Relaxed structures from a DFT study of a Ga dangling bond (backed by two As and one O) near the interface of Al2O3 on Ga-terminated GaAs(001)

They can include metastable forms and reference structures, such as a clean host or a free molecule. Learned potentials proposed many of the starting structures, and made any amorphous part.

A reaction's end (Al56As48FGa56H3O95), relaxed in r2SCAN:
259
Lattice="11.3358 0 0 0 11.3358 0 -0.0466 0.1965 31.2178" pbc="T T T"
Ga 8.67 8.704 0.164
Ga 2.576 8.822 0.238
Ga 8.165 2.751 0.263
O 1.716 4.082 0.272
Ga 5.797 5.514 0.321
Ga 0.138 11.256 0.313
Ga 5.273 0.475 0.5
Ga 2.864 2.908 0.994
As 9.822 4.296 1.382
As 1.264 7.154 1.475
As 7.071 7.271 1.488
As 4.109 10.056 1.707
As 9.903 10.063 1.741
As 1.342 1.331 1.92
As 6.973 1.466 1.881
As 4.375 4.45 1.952
Ga 8.47 5.746 2.911
Ga 11.23 2.971 2.984
Ga 2.703 5.849 3.034
Ga 11.306 8.539 3.049
Ga 5.62 8.61 3.001
Ga 8.461 0.05 3.195
Ga 5.711 2.976 3.327
Ga 2.796 11.348 3.297
As 1.342 4.352 4.445
As 9.863 7.128 4.443
As 9.862 1.567 4.504
As 4.177 7.23 4.46
As 7.013 9.961 4.528
As 4.217 1.512 4.609
As 7.149 4.439 4.565
As 1.336 9.925 4.584
Ga 11.277 0.105 5.905
Ga 2.753 2.952 5.929
Ga 5.609 5.81 5.888
Ga 11.286 5.754 5.896
Ga 8.461 8.54 5.902
Ga 5.643 0.082 5.976
Ga 8.493 2.958 5.967
Ga 2.803 8.579 5.971
As 1.358 1.504 7.347
As 4.211 4.37 7.312
As 1.37 7.158 7.348
As 9.871 10.002 7.309
As 7.064 1.528 7.356
As 9.903 4.356 7.372
As 7.028 7.176 7.354
As 4.212 10.008 7.375
Ga 8.484 0.089 8.74
Ga 5.62 2.947 8.743
Ga 11.301 8.61 8.75
Ga 2.789 0.09 8.77
Ga 11.289 2.917 8.774
Ga 2.807 5.765 8.751
Ga 8.453 5.754 8.764
Ga 5.635 8.603 8.782
As 1.391 4.34 10.14
As 4.223 1.512 10.157
As 9.879 1.486 10.195
As 7.041 4.339 10.195
As 4.205 7.192 10.188
As 9.868 7.195 10.157
As 1.381 10.01 10.208
As 7.076 10.029 10.163
Ga 2.778 2.913 11.544
Ga -0.016 5.778 11.524
Ga 5.67 0.11 11.566
Ga 11.312 0.102 11.636
Ga 8.433 2.876 11.609
Ga 5.637 5.793 11.594
Ga 2.8 8.589 11.647
Ga 8.476 8.617 11.591
As 4.179 4.34 12.923
As 9.929 4.322 12.905
As 1.412 1.536 13.029
As 1.355 7.132 13.026
As 7.024 7.256 13.018
As 9.909 9.985 13.042
As 4.278 10.052 12.993
As 7.024 1.475 13.089
Ga 8.53 5.772 14.228
Ga 2.917 0.159 14.411
Ga 5.475 2.922 14.387
Ga -0.001 3.006 14.415
Ga 2.801 5.684 14.402
Ga 0.003 8.588 14.484
Ga 5.599 8.664 14.527
Ga 8.47 11.337 14.48
As 7.043 4.391 15.554
As 9.938 1.507 15.762
As 9.87 7.055 15.813
As 3.971 7.274 15.808
As 1.61 9.971 15.767
As 4.13 1.616 15.971
As 1.396 4.335 15.955
As 7.112 9.992 16.062
Ga 5.852 6.156 16.669
Ga 8.317 2.868 16.913
Ga 0.254 0.193 16.969
Ga 5.834 0.404 17.269
Ga 0.18 5.987 17.333
Ga 8.297 8.126 17.325
Ga 2.387 2.699 17.607
Ga 2.625 8.662 17.744
O 7.15 1.699 17.844
H 5.182 4.5 17.83
O 6.728 7.235 17.888
O 0.918 7.698 17.906
H 4.588 4.955 17.964
O 1.303 1.229 18.196
O 8.7 3.764 18.436
O 11.179 10.416 18.417
O 4.301 8.397 18.603
O 4.798 11.156 18.694
F 4.797 2.379 18.826
Al 11.126 8.717 18.827
O 11.244 5.095 18.922
O 9.451 8.046 18.852
O 2.745 3.861 19.031
O 2.319 9.986 19.23
Al 7.489 2.411 19.509
Al 5.839 7.643 19.518
Al 1.105 11.292 19.578
Al 9.997 3.892 19.684
Al 4.068 9.751 19.788
Al 5.075 0.93 20.042
Al 4.309 3.709 20.128
O 6.377 3.779 20.112
Al 1.366 4.753 20.123
O 4.987 6.155 20.165
O 6.81 0.803 20.304
O 9.108 2.302 20.265
O 1.893 6.589 20.281
O 7.375 6.927 20.342
O 0.311 3.171 20.362
O 6.054 9.306 20.398
Al 8.887 7.717 20.58
O -0.022 8.61 20.602
Al 7.178 5.231 20.794
O 10.867 11.286 20.761
O 9.019 4.919 20.866
O 1.829 0.865 21.034
Al 3.51 6.667 20.997
O 4.325 2.199 21.106
O 8.705 9.397 21.101
O 3.809 8.445 21.162
Al 7.264 10.542 21.171
O 4.254 10.999 21.171
Al 9.711 1.142 21.338
O 3.135 4.645 21.258
Al 0.596 7.082 21.414
O 0.298 5.307 21.647
Al 10.373 9.816 21.599
Al 0.881 2.214 21.683
Al 3.338 1.042 21.944
O 9.872 7.156 22.054
O 8.517 0.273 22.197
Al 4.973 9.279 22.261
Al 9.97 5.274 22.387
O 6.746 5.234 22.526
O 10.738 1.843 22.618
O 6.432 10.335 22.829
O 2.116 2.744 22.853
O 3.546 6.531 22.896
Al 2.989 4.451 23.021
O 1.043 7.685 23.031
O 6.01 7.88 23.031
O 6.665 2.108 23.278
O 9.001 3.861 23.314
Al 5.377 6.188 23.326
O 10.738 9.698 23.33
Al 7.206 3.805 23.497
O 3.962 0.77 23.56
O 4.631 4.357 23.631
O 3.684 9.38 23.64
Al 7.634 0.361 23.744
Al 10.633 7.624 23.828
Al 2.649 7.87 23.785
Al 9.822 2.464 24.004
O 10.62 5.828 24.023
Al 7.112 8.871 24.071
O 1.466 0.692 24.301
Al 5.32 1.619 24.278
O 8.226 10.195 24.543
Al 0.353 10.679 24.49
Al 1.52 2.578 24.629
O 2.032 4.449 24.564
Al 3.054 10.854 24.553
O 8.753 7.815 24.681
O 8.746 1.394 24.841
O 11.141 3.091 24.966
O 5.278 6.285 25.083
O 1.718 9.713 25.089
O 6.402 0.494 25.222
O 6.805 4.214 25.156
Al 4.994 4.449 25.412
Al 10.863 4.812 25.398
O 4.67 2.639 25.532
O 2.314 7.181 25.475
Al 9.447 9.389 25.502
O 10.993 8.16 25.583
O 6.1 8.958 25.622
O 10.566 10.784 25.83
Al 2.242 5.458 26.02
O 3.964 11.37 26.024
O 9.385 5.132 26.335
Al 5.844 7.334 26.342
Al 1.312 8.446 26.253
Al 7.778 1.16 26.418
O 2.022 2.311 26.392
Al 5.645 10.518 26.392
Al 8.958 7.1 26.498
Al 3.698 1.73 26.629
Al 7.597 4.573 26.703
O 3.748 4.859 26.664
O 0.619 5.24 26.742
O 7.332 6.505 26.815
O 7.924 2.789 27.045
O 8.853 8.913 27.101
O 4.604 7.223 27.59
Al 10.527 11.088 27.558
O 6.672 11.502 27.625
O 9.067 0.689 27.815
Al 0.86 2.295 27.787
O 6.056 4.525 27.807
O 2.088 8.993 27.778
O 4.855 9.818 27.886
O 0.695 0.548 28.023
O 10.676 3.162 27.998
O 9.939 6.918 27.999
Al 10.405 5.177 28.099
O 4.354 1.692 28.243
Al 4.515 5.529 28.269
Al 9.015 2.659 28.434
Al 3.752 8.528 28.41
O 11.004 9.693 28.505
O 8.642 4.516 28.766
Al 9.648 8.547 28.762
Al 4.838 11.318 28.777
Al 1.422 10.347 28.913
O 1.851 2.826 29.144
O 3.068 5.346 29.166
Al 7.695 11.462 29.223
Al 6.965 4.869 29.292
O 3.025 11.286 29.294
Al 3.136 1.714 29.551
O 0.113 5.353 29.582
O 5.708 6.056 29.73
O 8.426 9.846 29.719
Al 1.717 4.566 29.812
O 8.289 1.854 29.887
O 3.527 8.457 30.091
O 6.014 11.457 30.097
H 10.781 0.965 30.401
O 9.786 7.728 30.473
O 1.174 10.138 30.702
O 6.903 4.229 30.928
O 3.939 1.968 31.075
Ga 10.862 6.264 31.134

A reaction's end (Al56As48FGa56H3O95), relaxed in r2SCAN:
259
Lattice="11.3358 0 0 0 11.3358 0 -0.0466 0.1965 31.2178" pbc="T T T"
Ga 8.665 8.697 0.168
Ga 2.573 8.818 0.242
Ga 8.163 2.744 0.27
O 1.733 4.09 0.261
Ga 5.792 5.505 0.33
Ga 0.13 11.254 0.316
Ga 5.269 0.472 0.503
Ga 2.863 2.907 0.994
As 9.815 4.293 1.386
As 1.258 7.152 1.478
As 7.062 7.268 1.487
As 4.101 10.056 1.708
As 9.894 10.061 1.742
As 1.335 1.334 1.916
As 6.965 1.462 1.884
As 4.368 4.446 1.962
Ga 8.46 5.743 2.917
Ga 11.22 2.968 2.992
Ga 2.693 5.848 3.042
Ga 5.61 8.609 3.005
Ga 11.296 8.537 3.053
Ga 8.451 0.046 3.201
Ga 5.702 2.971 3.336
Ga 2.784 11.348 3.297
As 1.326 4.352 4.448
As 9.849 7.128 4.443
As 9.847 1.567 4.508
As 4.163 7.233 4.463
As 6.998 9.961 4.531
As 4.202 1.51 4.61
As 7.137 4.439 4.569
As 1.322 9.927 4.584
Ga 11.261 0.105 5.91
Ga 2.737 2.95 5.932
Ga 5.594 5.811 5.891
Ga 11.268 5.754 5.902
Ga 8.444 8.539 5.906
Ga 5.625 0.081 5.982
Ga 8.477 2.959 5.975
Ga 2.785 8.582 5.977
As 1.339 1.508 7.348
As 4.19 4.373 7.307
As 9.852 10.003 7.308
As 7.04 1.532 7.358
As 9.883 4.359 7.378
As 1.35 7.16 7.35
As 7.009 7.179 7.357
As 4.191 10.011 7.382
Ga 8.462 0.091 8.739
Ga 5.591 2.953 8.747
Ga 2.767 0.098 8.778
Ga 11.27 2.92 8.78
Ga 2.787 5.763 8.752
Ga 8.428 5.757 8.773
Ga 5.611 8.602 8.789
Ga 11.278 8.612 8.752
As 1.372 4.344 10.145
As 4.188 1.531 10.166
As 9.853 1.49 10.19
As 7.005 4.348 10.198
As 4.182 7.183 10.19
As 9.845 7.2 10.161
As 1.357 10.011 10.207
As 7.048 10.037 10.159
Ga 11.305 5.785 11.528
Ga 5.643 0.127 11.559
Ga 11.284 0.105 11.63
Ga 2.749 2.931 11.576
Ga 8.398 2.882 11.599
Ga 5.598 5.788 11.623
Ga 2.774 8.582 11.641
Ga 8.44 8.621 11.588
As 9.893 4.33 12.884
As 1.365 1.538 13.038
As 4.139 4.352 12.975
As 1.335 7.138 13.036
As 6.997 7.266 13.022
As 4.258 10.047 12.963
As 9.874 9.992 13.032
As 6.988 1.496 13.082
Ga 8.504 5.773 14.221
Ga 2.858 0.102 14.371
Ga 5.447 2.924 14.435
Ga 11.241 2.989 14.413
Ga 2.755 5.702 14.47
Ga 11.3 8.593 14.471
Ga 5.574 8.683 14.525
Ga 8.437 11.36 14.455
As 7.002 4.463 15.553
As 9.855 1.508 15.798
As 9.845 7.064 15.809
As 4.031 7.287 15.819
As 1.552 9.967 15.761
As 4.077 1.516 15.939
As 1.287 4.307 15.941
As 7.116 10.01 16.047
F 4.057 4.2 16.643
Ga 8.204 2.911 16.891
Ga 5.819 6.11 16.908
Ga 0.214 0.202 16.966
Ga 5.796 0.384 17.226
Ga 0.147 5.982 17.324
Ga 8.312 8.166 17.328
H 4.518 4.625 17.434
Ga 2.386 2.71 17.559
Ga 2.676 8.573 17.64
O 6.955 1.796 17.881
O 6.753 7.366 17.95
O 0.943 7.667 17.9
H 5.257 5.203 18.141
O 1.271 1.241 18.189
O 11.163 10.412 18.419
O 8.676 3.703 18.466
O 4.305 8.373 18.669
O 4.781 11.208 18.704
Al 11.175 8.71 18.823
O 11.247 5.087 18.933
O 9.492 8.03 18.858
O 2.873 3.836 19.013
O 2.294 9.978 19.212
Al 7.526 2.425 19.499
Al 1.107 11.304 19.548
Al 5.853 7.651 19.558
Al 10.013 3.874 19.682
Al 3.976 9.73 19.802
Al 5.208 0.747 20.131
O 6.343 3.769 20.079
Al 1.38 4.741 20.131
Al 4.367 3.953 20.168
O 6.921 0.741 20.32
O 9.121 2.298 20.304
O 0.338 3.162 20.347
O 4.976 6.095 20.293
O 1.893 6.577 20.294
O 7.379 6.909 20.375
O 6.078 9.3 20.468
Al 8.914 7.688 20.564
O 0.019 8.601 20.604
O 4.359 2.184 20.748
Al 7.197 5.21 20.802
O 10.894 11.283 20.77
O 9.027 4.898 20.869
O 1.852 0.878 21.009
Al 3.482 6.701 21.045
O 8.753 9.362 21.115
O 3.801 8.457 21.187
Al 7.345 10.491 21.218
O 4.268 10.986 21.206
O 3.087 4.634 21.289
Al 9.734 1.124 21.356
Al 0.585 7.063 21.424
Al 10.423 9.799 21.593
Al 0.897 2.208 21.674
O 0.315 5.277 21.664
Al 3.374 1.147 21.854
O 9.907 7.129 22.04
O 8.567 0.241 22.235
Al 5.012 9.281 22.256
Al 9.987 5.252 22.394
O 6.758 5.203 22.529
O 10.766 1.842 22.623
O 2.161 2.733 22.832
O 3.538 6.541 22.922
O 6.47 10.329 22.853
Al 2.972 4.484 23.049
O 1.054 7.671 23.036
O 6.032 7.871 23.035
O 6.673 2.105 23.265
O 9.023 3.846 23.32
Al 5.388 6.182 23.321
O 10.758 9.687 23.329
O 3.986 0.831 23.485
Al 7.234 3.791 23.511
O 4.626 4.361 23.621
O 3.726 9.396 23.631
Al 7.657 0.341 23.764
Al 10.65 7.613 23.835
Al 2.651 7.908 23.809
Al 9.842 2.449 24.01
O 10.629 5.817 24.03
Al 7.135 8.855 24.091
O 1.49 0.682 24.293
Al 5.337 1.615 24.284
Al 0.377 10.664 24.484
Al 3.078 10.881 24.49
Al 1.538 2.564 24.625
O 2.021 4.439 24.573
O 8.245 10.184 24.574
O 8.771 7.803 24.682
O 8.76 1.388 24.848
O 11.157 3.076 24.971
O 1.755 9.685 25.039
O 5.295 6.279 25.078
O 6.419 0.493 25.22
O 6.815 4.205 25.159
Al 5.005 4.448 25.409
Al 10.869 4.798 25.405
O 4.68 2.641 25.528
O 2.324 7.176 25.487
Al 9.475 9.377 25.514
O 11.013 8.162 25.582
O 6.111 8.951 25.627
O 10.601 10.774 25.833
Al 2.243 5.455 26.034
O 3.983 11.386 25.967
Al 1.327 8.453 26.249
O 9.389 5.123 26.336
Al 5.85 7.327 26.343
Al 7.792 1.146 26.428
O 2.031 2.302 26.387
Al 5.649 10.516 26.386
Al 8.96 7.089 26.506
Al 3.706 1.727 26.62
Al 7.602 4.563 26.716
O 3.756 4.856 26.653
O 0.621 5.228 26.749
O 7.336 6.497 26.819
O 7.924 2.778 27.048
O 8.865 8.901 27.103
O 4.61 7.225 27.588
Al 10.54 11.085 27.562
O 6.682 11.488 27.622
O 9.077 0.682 27.811
Al 0.864 2.295 27.785
O 6.051 4.52 27.804
O 2.089 9.006 27.769
O 4.835 9.828 27.866
O 0.703 0.549 28.026
O 10.676 3.156 27.999
O 9.944 6.91 28.001
Al 10.402 5.169 28.106
O 4.355 1.677 28.235
Al 4.51 5.53 28.267
Al 9.015 2.65 28.438
Al 3.748 8.527 28.403
O 11.008 9.691 28.511
O 8.631 4.51 28.757
Al 9.653 8.541 28.77
Al 4.831 11.308 28.785
Al 1.425 10.347 28.924
O 1.86 2.833 29.133
O 3.034 5.378 29.123
Al 7.693 11.452 29.228
Al 6.953 4.857 29.295
O 3.023 11.287 29.302
Al 3.138 1.715 29.549
O 0.101 5.343 29.588
O 5.687 6.034 29.734
O 8.425 9.838 29.717
Al 1.714 4.573 29.803
O 8.285 1.844 29.887
O 3.52 8.47 30.083
O 6.012 11.447 30.097
H 10.777 0.955 30.396
O 9.783 7.722 30.474
O 1.171 10.136 30.708
O 6.9 4.221 30.93
O 3.943 1.972 31.069
Ga 10.858 6.258 31.144

A reaction's end (Al56As48FGa56H3O95), relaxed in r2SCAN:
259
Lattice="11.3358 0 0 0 11.3358 0 -0.0466 0.1965 31.2178" pbc="T T T"
Ga 8.664 8.697 0.165
Ga 2.575 8.822 0.236
Ga 8.159 2.746 0.27
O 1.719 4.08 0.262
Ga 5.79 5.507 0.325
Ga 0.131 11.254 0.316
Ga 5.265 0.471 0.498
Ga 2.857 2.901 0.991
As 9.814 4.292 1.387
As 1.26 7.153 1.478
As 7.061 7.265 1.492
As 4.1 10.052 1.711
As 9.892 10.058 1.743
As 1.332 1.329 1.922
As 6.961 1.459 1.883
As 4.365 4.442 1.956
Ga 8.454 5.735 2.92
Ga 11.214 2.961 2.994
Ga 2.689 5.839 3.041
Ga 5.604 8.6 3.009
Ga 11.29 8.53 3.054
Ga 8.444 0.038 3.201
Ga 5.693 2.964 3.334
Ga 2.777 11.34 3.302
As 9.843 7.119 4.449
As 9.84 1.555 4.512
As 1.321 4.343 4.453
As 4.156 7.219 4.469
As 6.993 9.951 4.536
As 4.196 1.502 4.617
As 7.128 4.427 4.574
As 1.315 9.916 4.59
Ga 11.249 0.089 5.918
Ga 2.727 2.938 5.941
Ga 11.26 5.74 5.907
Ga 5.581 5.792 5.901
Ga 8.434 8.525 5.913
Ga 5.615 0.067 5.986
Ga 8.465 2.94 5.978
Ga 2.774 8.565 5.982
As 4.177 4.355 7.328
As 9.839 9.987 7.323
As 1.328 1.491 7.358
As 7.031 1.511 7.369
As 9.873 4.34 7.38
As 1.338 7.144 7.361
As 6.997 7.16 7.365
As 4.181 9.994 7.385
Ga 2.751 0.072 8.783
Ga 8.445 0.068 8.758
Ga 5.578 2.922 8.762
Ga 11.255 2.901 8.788
Ga 8.415 5.729 8.775
Ga 2.77 5.75 8.77
Ga 5.597 8.583 8.794
Ga 11.261 8.588 8.767
As 4.179 1.485 10.182
As 9.838 1.473 10.206
As 1.353 4.322 10.161
As 6.993 4.321 10.207
As 4.165 7.179 10.207
As 9.825 7.166 10.171
As 1.342 9.99 10.219
As 7.032 10.005 10.18
Ga 11.274 5.753 11.549
Ga 11.268 0.083 11.641
Ga 2.737 2.895 11.57
Ga 8.379 2.855 11.621
Ga 5.589 5.773 11.616
Ga 8.416 8.573 11.606
Ga 5.615 11.403 11.595
Ga 2.755 8.576 11.671
As 9.856 4.311 12.923
As 1.357 1.517 13.045
As 4.134 4.326 12.953
As 1.314 7.112 13.045
As 9.863 9.948 13.026
As 4.229 10.015 13.047
As 6.965 1.45 13.097
As 6.963 7.227 13.055
Ga 8.47 5.755 14.277
Ga 2.866 0.156 14.439
Ga 5.457 2.93 14.418
Ga 11.242 2.969 14.416
Ga 2.741 5.661 14.439
Ga 8.402 11.274 14.449
Ga 11.296 8.58 14.488
Ga 5.508 8.574 14.599
As 6.996 4.387 15.622
As 9.853 1.427 15.737
As 9.823 7.074 15.822
As 1.57 9.954 15.778
As 1.298 4.308 15.942
As 3.937 7.152 15.919
As 4.071 1.65 15.996
As 7.04 9.955 16.058
Ga 8.208 2.752 16.88
Ga 0.201 0.176 16.964
Ga 5.657 5.871 16.985
Ga 5.768 0.389 17.206
Ga 0.133 5.981 17.337
Ga 8.186 8.082 17.332
Ga 2.297 2.739 17.608
Ga 2.607 8.603 17.721
O 6.958 1.73 17.909
O 6.616 7.208 17.928
O 0.869 7.693 17.909
F 4.986 4.459 18.141
H 8.555 5.347 18.09
O 1.237 1.242 18.18
O 8.827 3.431 18.443
H 8.722 6.014 18.362
O 11.135 10.425 18.43
O 4.283 8.426 18.634
O 4.773 11.209 18.678
Al 11.078 8.723 18.818
O 11.231 5.079 18.932
O 9.391 8.072 18.863
O 2.678 3.888 19.011
O 2.284 9.997 19.226
Al 7.57 2.397 19.541
Al 5.806 7.643 19.546
Al 1.088 11.312 19.563
Al 10.041 3.834 19.718
Al 3.992 9.77 19.793
Al 4.395 4.099 19.907
Al 5.219 0.795 20.072
O 6.489 3.775 20.112
Al 1.372 4.754 20.116
O 4.917 6.106 20.159
O 6.929 0.734 20.324
O 1.876 6.617 20.267
O 0.312 3.159 20.381
O 7.343 6.913 20.389
O 6.074 9.308 20.447
O 9.09 2.359 20.482
O 4.357 2.255 20.596
Al 8.877 7.696 20.595
O 11.302 8.609 20.59
O 9.084 4.949 20.848
Al 7.274 5.2 20.824
O 10.889 11.293 20.783
O 1.861 0.897 20.995
Al 3.468 6.69 21.02
O 8.731 9.365 21.142
O 3.135 4.687 21.231
O 3.824 8.456 21.16
Al 7.332 10.502 21.221
O 4.285 11.041 21.166
Al 9.747 1.13 21.415
Al 0.584 7.087 21.408
Al 10.397 9.81 21.606
Al 0.905 2.207 21.687
O 0.338 5.3 21.664
Al 3.411 1.23 21.784
O 9.9 7.145 22.059
Al 5.024 9.28 22.241
O 8.577 0.223 22.255
Al 10.016 5.272 22.398
O 6.794 5.235 22.538
O 10.801 1.82 22.675
O 2.193 2.763 22.794
O 3.559 6.558 22.902
O 6.466 10.336 22.854
Al 3.013 4.5 22.992
O 1.063 7.702 23.014
O 6.044 7.882 23.031
O 6.694 2.116 23.264
O 9.046 3.865 23.32
Al 5.408 6.194 23.32
O 10.759 9.707 23.336
O 3.999 0.876 23.434
Al 7.249 3.804 23.504
O 4.656 4.38 23.604
O 3.731 9.42 23.597
Al 7.665 0.362 23.773
Al 10.662 7.634 23.833
Al 2.664 7.927 23.779
Al 9.86 2.472 24.029
O 10.654 5.839 24.034
Al 7.139 8.875 24.088
O 1.51 0.716 24.279
Al 5.343 1.636 24.267
Al 3.089 10.917 24.442
O 2.066 4.454 24.539
Al 0.39 10.7 24.476
Al 1.567 2.6 24.608
O 8.244 10.204 24.587
O 8.783 7.822 24.685
O 8.77 1.411 24.858
O 11.183 3.107 24.972
O 1.769 9.717 25.018
O 5.303 6.293 25.076
O 6.424 0.517 25.218
O 6.825 4.216 25.155
Al 5.01 4.464 25.396
Al 10.88 4.823 25.41
O 4.683 2.661 25.512
O 2.342 7.2 25.46
Al 9.49 9.398 25.507
O 11.03 8.184 25.577
O 6.111 8.965 25.622
O 10.614 10.797 25.829
O 3.993 11.408 25.929
Al 2.262 5.475 26
Al 1.349 8.48 26.223
O 9.398 5.137 26.34
Al 5.855 7.343 26.34
Al 7.795 1.166 26.431
O 2.042 2.323 26.376
Al 5.65 10.535 26.37
Al 8.967 7.111 26.504
Al 3.713 1.741 26.603
O 3.765 4.877 26.649
Al 7.607 4.58 26.709
O 0.647 5.25 26.735
O 7.344 6.515 26.815
O 7.931 2.796 27.055
O 8.882 8.922 27.101
O 4.617 7.239 27.589
Al 10.546 11.101 27.559
O 6.682 11.502 27.621
O 9.08 0.694 27.814
Al 0.874 2.312 27.77
O 6.065 4.537 27.807
O 2.094 9.024 27.755
O 4.832 9.847 27.848
O 0.71 0.567 28.021
O 10.685 3.173 27.994
O 9.952 6.926 27.999
Al 10.408 5.184 28.107
O 4.359 1.688 28.22
Al 4.523 5.542 28.266
Al 9.025 2.666 28.442
Al 3.75 8.546 28.392
O 11.013 9.712 28.517
O 8.649 4.524 28.773
Al 9.664 8.557 28.768
Al 4.843 11.323 28.772
Al 1.431 10.362 28.917
O 1.866 2.843 29.126
O 3.072 5.362 29.155
Al 7.7 11.462 29.225
Al 6.968 4.872 29.297
O 3.032 11.297 29.294
Al 3.144 1.725 29.536
O 0.117 5.359 29.584
O 5.71 6.058 29.734
O 8.428 9.845 29.718
Al 1.726 4.577 29.804
O 8.292 1.853 29.888
O 3.516 8.48 30.071
O 6.015 11.455 30.093
H 10.775 0.958 30.4
O 9.788 7.728 30.474
O 1.179 10.147 30.705
O 6.896 4.222 30.928
O 3.94 1.972 31.065
Ga 10.863 6.262 31.141
